Relaxed structures: amorphous Zn71Ge15W14 oxide

A learned potential made each cell by melting and quenching, and DFT then relaxed it at 0 K.

A cell of the glass, with its volume free (Ge6O59W6Zn29), relaxed in r2SCAN+rVV10:
100
Lattice="10.8103 0 0 0 10.8103 0 0 0 10.8103" pbc="T T T"
O 4.369 9.288 0.233
Zn 10.289 9.521 0.312
Zn 6.127 2.117 0.505
O 6.32 4.003 0.572
O 0.846 2.709 0.672
O 3.458 3.561 0.73
Zn 2.032 5.128 0.687
O 1.314 9.379 0.856
Zn 8.283 4.305 0.996
Zn 4.331 7.359 0.979
W 2.449 2.087 1.107
Zn 7.772 10.576 1.058
O 6.23 6.855 1.319
O 9.168 6.036 1.48
O 8.926 9.05 1.633
O 4.733 1.222 1.689
Ge 4.685 10.257 1.705
O 10.378 0.843 2.245
Zn 5.859 5.053 2.212
O 2.711 7.389 2.187
Zn 7.894 7.434 2.251
O 6.259 9.753 2.289
O 7.615 1.365 2.423
O 1.229 5.271 2.449
Ge 1.99 8.971 2.395
O 9.221 3.445 2.51
O 2.221 1.774 2.839
O 3.397 9.931 2.855
Zn 10.116 5.197 3.01
O 4.315 5.714 3.149
W 9.305 1.72 3.26
Zn 5.819 1.44 3.376
O 5.683 3.316 3.41
Zn 9.725 9.332 3.387
W 2.602 5.775 3.636
O 7.347 5.446 3.734
O 0.791 9.171 3.666
O 8.223 8.173 4.111
Zn 7.078 9.703 4.106
O 8.816 0.105 4.401
Zn 1.808 2.442 4.6
O 10.468 2.377 4.573
Ge 6.67 4.083 4.607
O 2.426 4.29 4.582
O 2.115 7.01 4.839
O 5.754 0.06 4.875
O 10.066 5.578 4.949
O 3.444 1.352 5.221
Zn 8.289 6.549 5.165
O 7.879 2.986 5.287
Zn 1.494 9.117 5.456
Zn 9.727 3.759 5.742
O 5.611 4.599 5.895
O 3.348 9.474 5.987
W 4.51 0.42 6.242
Zn 0.747 6.141 6.164
O 0.521 0.045 6.263
Zn 9.297 0.092 6.269
O 1.375 2.546 6.52
O 7.278 6.53 6.8
O 4.442 6.916 6.818
O 0.675 8.026 6.851
O 5.485 1.613 7.098
Zn 7.234 2.404 7.149
Ge 3.917 8.491 7.356
O 1.814 5.387 7.494
W 5.571 5.549 7.518
O 9.162 9.3 7.534
W 1.335 1.098 7.564
O 8.542 1.162 7.631
O 9.824 4.293 7.585
O 5.167 9.736 7.671
O 3.079 0.693 7.752
Zn 7.91 7.834 8.007
O 7.022 4.108 8.107
Ge 10.763 8.874 8.186
O 4.438 4.439 8.353
Zn 0.815 4.11 8.471
Ge 8.58 4.536 8.791
O 2.915 8.318 8.771
O 0.846 10.309 8.762
O 0.654 2.155 8.905
Zn 2.349 6.394 9.007
O 5.892 6.46 9.065
Zn 8.182 10.762 9.068
O 8.563 6.19 9.417
O 7.335 8.878 9.548
Zn 5.638 9.868 9.589
O 10.558 8.106 9.738
O 0.829 5.351 10.056
Zn 2.405 9.74 10.069
O 8.953 3.499 10.169
Zn 4.785 4.641 10.288
O 6.587 0.56 10.382
Zn 10.175 1.968 10.397
Zn 7.071 7.163 10.446
O 9.338 0.293 10.589
O 3.52 6.078 10.606
Zn 10.161 6.409 10.625
O 2.737 0.741 10.777

A cell of the glass, with its volume free (Ge6O60W6Zn30), relaxed in r2SCAN+rVV10:
102
Lattice="10.9438 0 0 0 10.9438 0 0 0 10.9438" pbc="T T T"
Zn 8.807 2.929 0.022
O 1.315 8.825 0.225
O 4.871 4.87 0.357
O 3.948 9.927 0.407
O 10.21 6.986 0.664
W 3.011 8.463 0.693
O 9.935 10.409 0.746
Zn 5.29 0.583 0.759
O 4.088 2.051 0.878
O 1.643 5.466 1.116
Ge 10.789 5.401 1.215
W 0.199 1.258 1.459
Zn 10.527 8.748 1.549
O 6.287 8.997 1.488
O 9.454 1.986 1.703
O 8.612 5.072 1.68
Zn 4.786 3.49 1.82
O 6.819 0.571 1.961
O 1.163 2.656 1.96
O 3.262 7.867 2.349
O 0.707 0.054 2.647
O 6.179 6.121 2.624
O 6.479 3.463 2.775
Zn 1.868 4.215 2.92
W 6.976 9.883 2.891
Zn 7.869 1.961 2.993
O 10.9 5.059 3.005
Zn 4.338 6.418 2.965
O 3.741 4.577 3.128
W 7.531 5.023 3.053
O 0.282 8.327 3.227
O 8.403 8.854 3.216
Zn 0.303 6.694 4.038
O 8.53 3.517 4.104
O 5.706 9.623 4.102
O 7.941 0.386 4.22
Zn 0.615 9.821 4.331
O 8.121 6.131 4.428
Zn 10.391 3.728 4.523
O 1.231 3.088 4.634
Zn 4.356 3.947 4.836
O 1.788 5.873 4.958
O 4.572 6.975 4.963
Zn 8.864 8.067 5.02
O 3.852 2.091 5.083
O 1.733 0.12 5.295
Ge 2.108 1.811 5.408
O 9.914 9.686 5.509
O 6.097 4.647 5.614
Zn 6.455 6.564 5.566
O 2.222 8.41 5.559
Ge 8.859 0.108 5.733
O 10.261 6.832 5.814
Zn 7.798 3.871 5.902
W 3.011 6.801 5.897
O 9.912 1.51 6.045
Zn 6.052 9.807 5.986
O 7.207 8.142 6.275
O 9.794 4.264 6.45
O 3.562 4.872 6.474
Zn 2.679 9.961 6.608
Zn 4.438 1.485 6.875
O 4.545 10.529 6.866
O 7.607 10.74 6.951
O 2.22 1.973 7.212
Ge 9.653 2.701 7.359
Zn 5.267 4.418 7.406
O 7.903 2.748 7.516
W 10.477 6.156 7.495
Zn 2.39 3.889 7.667
O 3.124 7.154 7.677
O 0.873 5.056 7.891
Zn 7.509 9.02 8.01
O 5.069 2.703 8.154
O 0.177 7.595 8.331
O 8.974 5.981 8.48
O 2.415 10.224 8.547
Zn 1.074 0.845 8.57
O 10.791 2.458 8.603
O 5.735 5.659 8.731
Zn 4.674 7.248 8.744
O 10.553 10.439 8.81
Zn 4.409 10.315 8.911
Zn 6.839 1.877 8.962
O 5.72 8.807 8.975
Zn 0.982 9.074 9.177
O 2.665 3.701 9.607
O 5.457 0.718 9.772
O 8.388 9.031 9.769
Zn 4.179 2.427 9.946
O 8.454 1.167 9.957
Ge 9.315 10.591 10.046
Zn 0.871 3.279 10.1
Zn 8.956 6.927 10.19
O 7.146 3.601 10.285
Ge 6.319 5.14 10.334
O 3.601 7.215 10.477
O 0.866 1.244 10.695
Zn 6.587 8.476 10.668
Zn 3.032 5.207 10.789
O 7.158 6.606 10.804
O 10.362 4.173 10.942

A cell of the glass, with its volume free (Ge7O58W5Zn29), relaxed in r2SCAN+rVV10:
99
Lattice="10.6409 0 0 0 10.6409 0 0 0 10.6409" pbc="T T T"
O 7.067 2.656 0.041
O 8.914 6.549 0.04
O 5.996 0.232 0.057
O 0.884 5.832 0.128
O 3.895 5.723 0.169
Zn 8.063 4.423 0.33
Zn 1.505 10.102 0.5
O 1.459 3.029 0.604
Zn 7.107 7.178 0.747
O 9.678 3.664 0.954
Zn 10.368 1.8 1.067
O 8.624 0.701 1.261
Ge 0.547 4.507 1.349
W 6.347 1.703 1.421
O 4.757 2.451 1.485
O 10.319 8.25 1.502
O 7.691 8.786 1.584
Zn 2.986 3.006 1.793
W 3.958 6.303 1.847
O 5.259 7.557 1.82
W 9.167 9.705 1.93
O 7.382 5.441 1.981
O 0.5 10.617 2.043
O 2.524 7.219 2.376
O 1.96 4.589 2.534
O 5.952 0.247 2.619
O 10.329 5.647 2.638
O 7.126 2.63 2.808
O 4.553 4.965 2.86
Zn 0.654 7.349 2.875
Zn 4.962 9.231 2.896
O 10.508 2.54 3.164
Ge 8.653 5.657 3.199
O 2.698 1.769 3.378
Zn 1.599 9.965 3.534
Zn 6.253 4.34 3.681
O 9.011 9.954 3.676
Zn 8.761 2.474 3.933
O 3.401 9.426 3.934
Ge 1.155 2.033 4.187
O 8.562 7.09 4.173
O 6.386 8.771 4.244
Zn 6.958 0.011 4.284
Zn 4.266 1.721 4.431
O 8.368 4.365 4.394
Zn 1.642 5.145 4.39
O 0.912 8.343 4.498
O 6.146 6.118 4.867
O 0.753 0.549 5.045
O 5.213 3.362 5.096
Zn 2.828 7.999 5.135
O 8.079 1.257 5.277
O 1.538 3.318 5.386
O 5.336 0.545 5.459
O 3.014 6.084 5.459
W 6.973 7.642 5.524
Zn 10.045 7.714 5.509
O 0.22 5.901 5.645
Zn 9.379 10.552 5.84
Zn 4.676 5.168 5.889
Zn 6.427 2.113 6.047
Zn 9.258 4.917 6.12
O 8.459 8.718 6.071
Zn 4.692 9.844 6.673
O 9.756 3.094 6.773
O 7.953 6.234 6.837
O 5.778 8.129 6.792
Zn 1.627 10.61 6.752
O 2.849 9.161 6.856
Ge 0.865 3.082 7.067
Zn 1.566 6.083 7.052
O 10.511 10.019 7.386
O 1.706 1.677 7.66
O 5.47 5.181 7.76
O 6.573 2.511 7.871
O 1.159 4.429 8.076
O 4.919 0.204 8.338
Zn 8.498 2.812 8.265
Ge 7.106 5.731 8.292
O 2.873 6.518 8.381
O 10.529 6.973 8.384
O 8.567 0.887 8.596
Zn 5.073 3.355 8.587
Zn 2.535 8.407 8.621
Zn 6.708 0.815 8.906
O 8.163 4.551 9.017
Ge 9.906 10.47 8.978
Zn 4.649 6.809 9.057
O 3.498 3.324 9.442
Zn 2.171 1.94 9.614
Zn 2.415 4.931 9.551
O 6.514 6.821 9.55
O 4.138 8.585 9.876
O 9.366 9.072 9.911
O 0.366 0.779 9.988
Ge 4.479 10.276 9.951
W 10.416 7.352 10.089
O 1.305 8.538 10.08
O 3.09 0.45 10.638

A cell of the glass, with its volume free (Ge6O59W6Zn29), relaxed in r2SCAN+rVV10:
100
Lattice="10.8383 0 0 0 10.8383 0 0 0 10.8383" pbc="T T T"
Zn 8.076 3.974 0.1
Ge 3.386 9.257 0.17
O 9.41 5.256 0.411
O 8.704 2.14 0.498
O 0.877 6.91 0.51
Zn 10.666 2.489 0.861
O 1.512 3.654 0.88
O 3.538 7.677 0.857
Zn 10.744 9.537 0.865
O 5.657 1.068 1.034
O 9.189 8.265 1.038
Zn 5.506 7.232 1.087
O 0.321 0.551 1.521
Ge 9.262 6.565 1.515
O 6.808 3.713 1.617
Zn 2.261 0.749 1.651
O 3.696 10.208 1.71
Zn 2.078 7.339 1.998
O 4.845 5.711 2.063
Zn 8.223 2.04 2.348
W 5.588 10.622 2.272
O 7.436 10.586 2.364
O 7.725 6.577 2.466
O 5.772 8.644 2.475
Zn 7.903 8.683 2.53
O 0.724 8.819 2.596
O 10.136 2.872 2.748
W 5.596 4.292 2.793
O 10.414 6.432 2.925
O 4.323 3.083 2.969
Zn 0.103 1.173 3.363
Zn 10.766 4.527 3.387
O 2.112 1.087 3.625
O 5.095 0.546 3.777
O 1.955 7.193 3.914
O 9.249 8.676 4.047
O 7.637 2.084 4.087
O 1.744 4.449 4.122
Zn 2.82 2.767 4.205
W 0.075 8.061 4.151
Zn 7.883 5.971 4.327
Zn 5.274 7.586 4.256
O 6.461 4.566 4.372
O 4.333 5.865 4.644
Zn 2.667 10.388 4.629
Ge 2.599 5.83 4.807
O 9.271 4.643 4.859
O 4.02 8.951 4.876
O 10.154 1.062 5.093
Zn 6.423 1.172 5.121
O 0.835 9.521 5.219
Zn 8.949 2.682 5.314
O 6.94 7.368 5.331
O 10.684 6.824 5.581
O 3.558 3.289 5.924
Zn 5.199 4.386 5.976
O 6.32 10.373 6.124
Zn 7.702 8.977 6.225
Ge 10.634 10.67 6.236
Ge 4.693 9.715 6.332
O 3.479 0.141 6.423
Ge 9.961 5.35 6.366
O 6.284 2.649 6.485
O 2.355 6.005 6.549
O 0.186 4.02 6.816
O 9.399 9.636 6.842
Zn 2.103 4.139 7.046
Zn 3.743 1.838 7.228
Zn 7.045 6.533 7.298
O 8.73 2.453 7.363
O 0.638 0.669 7.507
O 5.35 5.559 7.546
O 8.681 5.593 7.451
Zn 3.821 6.831 7.485
O 4.745 8.491 7.554
Zn 10.653 2.506 8.026
O 7.53 8.261 8.128
W 7.012 2.334 8.159
O 2.423 2.756 8.352
O 5.166 1.827 8.539
O 10.703 7.341 8.657
Zn 9.301 8.731 8.671
O 7.418 0.78 8.979
O 2.723 7.218 9.108
Zn 5.939 8.44 9.169
O 6.988 3.749 9.315
O 1.259 4.813 9.321
Zn 0.854 0.206 9.402
Zn 5.394 5.151 9.494
W 1.147 6.581 9.614
O 0.463 2.143 9.827
O 9.983 10.077 9.899
Zn 4.859 0.914 10.138
O 4.818 9.762 10.12
W 2.385 3.193 10.212
O 3.871 4.202 10.223
O 6.043 6.79 10.198
Zn 8.805 0.608 10.299
O 1.791 9.725 10.499
O 3.052 1.569 10.816

A cell of the glass, with its volume free (Ge6O60W6Zn30), relaxed in r2SCAN+rVV10:
102
Lattice="10.7722 0 0 0 10.7722 0 0 0 10.7722" pbc="T T T"
Zn 0.803 8.693 0.142
Zn 7.875 10.685 0.134
W 7.07 7.372 0.236
O 9.748 4.908 0.331
O 3.939 2.892 0.403
Zn 8.141 3.428 0.439
O 6.489 9.051 0.473
O 8.901 7.9 0.587
Zn 5.521 1.83 0.746
O 0.931 6.723 0.741
O 6.397 3.874 1.19
O 3.675 5.448 1.29
Zn 4.823 9.718 1.424
O 1.484 1.243 1.469
Zn 0.122 2.666 1.649
Ge 0.054 5.497 1.653
Zn 2.978 3.561 1.89
O 7.085 6.526 1.854
O 3.68 8.296 1.893
O 0.507 9.296 1.962
O 8.359 10.613 2.016
O 9.057 2.658 2.071
O 1.127 4.18 2.162
Zn 9.419 8.948 2.183
O 5.318 0.579 2.311
Ge 3.734 6.676 2.563
Zn 6.04 4.783 2.791
Ge 8.719 1.246 3.025
Zn 0.865 0.139 3.063
O 9.94 5.723 3.136
Zn 1.932 8.61 3.059
Zn 3.799 1.106 3.414
O 2.191 6.7 3.423
O 3.569 2.964 3.603
Zn 8.202 6.45 3.554
O 4.989 6.187 3.714
O 5.958 8.842 3.817
O 2.591 10.439 3.786
Zn 6.235 0.005 3.962
O 10.146 0.867 4.005
O 8.995 8.299 3.964
O 7.202 4.177 4.188
O 7.488 1.466 4.263
O 0.693 8.967 4.705
Zn 10.715 4.828 4.808
O 4.738 0.371 5.232
Zn 2.784 3.467 5.199
O 7.18 6.691 5.184
W 5.692 7.771 5.241
O 9.533 3.283 5.251
Zn 2.39 6.574 5.381
O 3.812 7.92 5.478
W 10.085 8.081 5.456
Zn 3.067 9.776 5.536
W 7.752 3.232 5.626
O 1.657 4.839 5.654
O 9.771 6.315 5.704
Zn 9.776 1.133 5.946
O 5.7 2.905 6.12
O 6.284 8.956 6.425
Ge 4.749 1.477 6.586
O 1.103 7.547 6.577
O 3.148 2.262 6.741
O 8.029 1.697 6.795
O 9.187 8.835 6.786
O 7.627 4.493 6.908
O 5.483 6.403 6.998
O 0.081 0.208 7.124
Zn 5.39 4.474 7.209
Zn 7.526 6.423 7.317
Zn 1.66 1.137 7.377
O 2.97 10.284 7.395
O 0.376 2.885 7.676
Zn 6.597 9.885 8.04
O 5.277 0.735 8.086
Ge 1.032 6.947 8.185
O 10.64 5.569 8.429
Zn 9.963 9.856 8.434
Zn 4.536 6.835 8.621
Zn 7.817 1.7 8.708
O 4.933 8.823 8.771
O 4.502 4.349 8.858
O 2.602 6.642 8.883
O 8.124 10.409 8.997
W 10.649 3.757 9.096
O 0.037 8.052 9.131
W 3.738 10.143 9.128
O 8.826 3.515 9.163
O 7.813 6.916 9.238
O 2.338 1.168 9.348
Zn 3.195 3.007 9.378
O 1.578 4.137 9.874
Zn 9.642 6.632 9.962
O 2.514 9.246 10.027
O 10.713 10.404 10.246
O 10.67 2.291 10.401
O 5.525 6.57 10.376
O 4.581 0.14 10.543
O 7.231 1.728 10.544
Ge 1.036 0.922 10.551
Zn 2.396 5.763 10.61
Zn 5.136 4.549 10.692

A cell of the glass, with its volume free (Ge6O59W6Zn29), relaxed in r2SCAN+rVV10:
100
Lattice="10.7881 0 0 0 10.7881 0 0 0 10.7881" pbc="T T T"
O 7.667 10.343 0.054
Zn 6.116 0.91 0.22
O 9.56 4.206 0.228
O 0.483 6.124 0.605
O 1.501 0.492 0.712
Zn 8.885 2.183 0.721
O 2.878 8.452 0.72
O 2.012 4.074 1.292
O 7.306 5.701 1.274
Zn 6.444 3.84 1.357
Ge 0.247 4.369 1.35
O 4.529 3.98 1.478
O 10.679 2.575 1.755
O 9.466 8.187 2.014
O 9.475 0.476 2.187
O 6.167 1.169 2.152
O 4.367 9.911 2.166
W 0.927 0.901 2.327
Zn 0.282 7.249 2.337
O 4.996 7.258 2.332
Zn 7.039 7.333 2.345
W 3.498 8.195 2.369
O 7.909 3.263 2.604
O 7.184 9.316 2.683
O 2.174 7.008 2.821
Ge 9.005 9.659 2.783
O 2.502 1.618 2.93
O 10.431 5.166 2.861
Ge 5.841 10.452 2.939
Zn 3.418 3.585 3.013
O 0.898 10.06 3.053
Zn 8.562 4.847 3.468
Zn 9.161 1.986 3.636
Zn 6.463 2.41 3.779
O 7.914 6.63 3.966
O 0.173 1.592 4.247
O 2.29 4.344 4.325
O 3.153 8.918 4.26
Zn 3.734 1.067 4.36
O 4.725 2.821 4.357
Zn 0.692 5.414 4.527
O 9.234 9.609 4.543
O 5.198 5.523 4.606
O 5.316 10.743 4.578
O 0.344 7.359 4.689
O 7.803 1.569 4.881
Zn 9.201 7.8 5.179
Zn 1.285 2.825 5.271
Ge 1.813 8.213 5.276
Zn 10.619 10.743 5.279
O 7.782 4.521 5.403
Zn 3.376 5.559 5.364
W 6.626 6.145 5.466
O 6.229 7.925 5.456
Zn 4.802 9.142 5.608
O 2.769 1.714 5.944
O 0.252 4.308 6.073
O 2.765 7.141 6.248
O 1.2 9.588 6.217
Zn 7.492 2.706 6.325
Zn 4.256 3.066 6.28
O 8.506 6.761 6.622
Zn 9.427 5.037 6.921
O 10.375 0.875 7.004
Zn 2.608 0.2 7.051
O 3.339 4.558 7.106
O 6.074 5.812 7.177
O 4.408 10.123 7.204
O 5.826 2.644 7.416
O 8.861 3.174 7.75
Zn 1.496 4.648 7.739
Zn 5.439 0.829 7.906
O 7.431 0.522 8.08
Zn 4.392 5.753 8.191
W 10.156 2.025 8.329
Zn 7.481 6.869 8.285
Zn 0.67 9.462 8.29
O 10.694 5.575 8.419
O 0.837 2.942 8.615
O 9.583 9.369 8.583
O 1.793 0.086 8.715
O 6.868 8.652 8.716
Zn 4.819 9.124 8.884
Zn 6.535 3.509 9.031
O 4.39 7.362 9.148
W 8.021 9.998 9.128
O 7.575 5.139 9.202
O 1.053 7.94 9.377
O 4.931 4.485 9.739
O 2.447 5.265 9.748
O 4.853 0.124 9.775
O 9.563 1.209 9.821
Ge 10.752 6.661 9.763
Zn 2.735 7.271 9.998
O 3.201 2.41 10.088
O 9.045 7.063 10.136
Zn 2.92 0.436 10.177
O 7.059 2.611 10.709
W 3.432 4.028 10.693
Ge 8.371 5.504 10.694
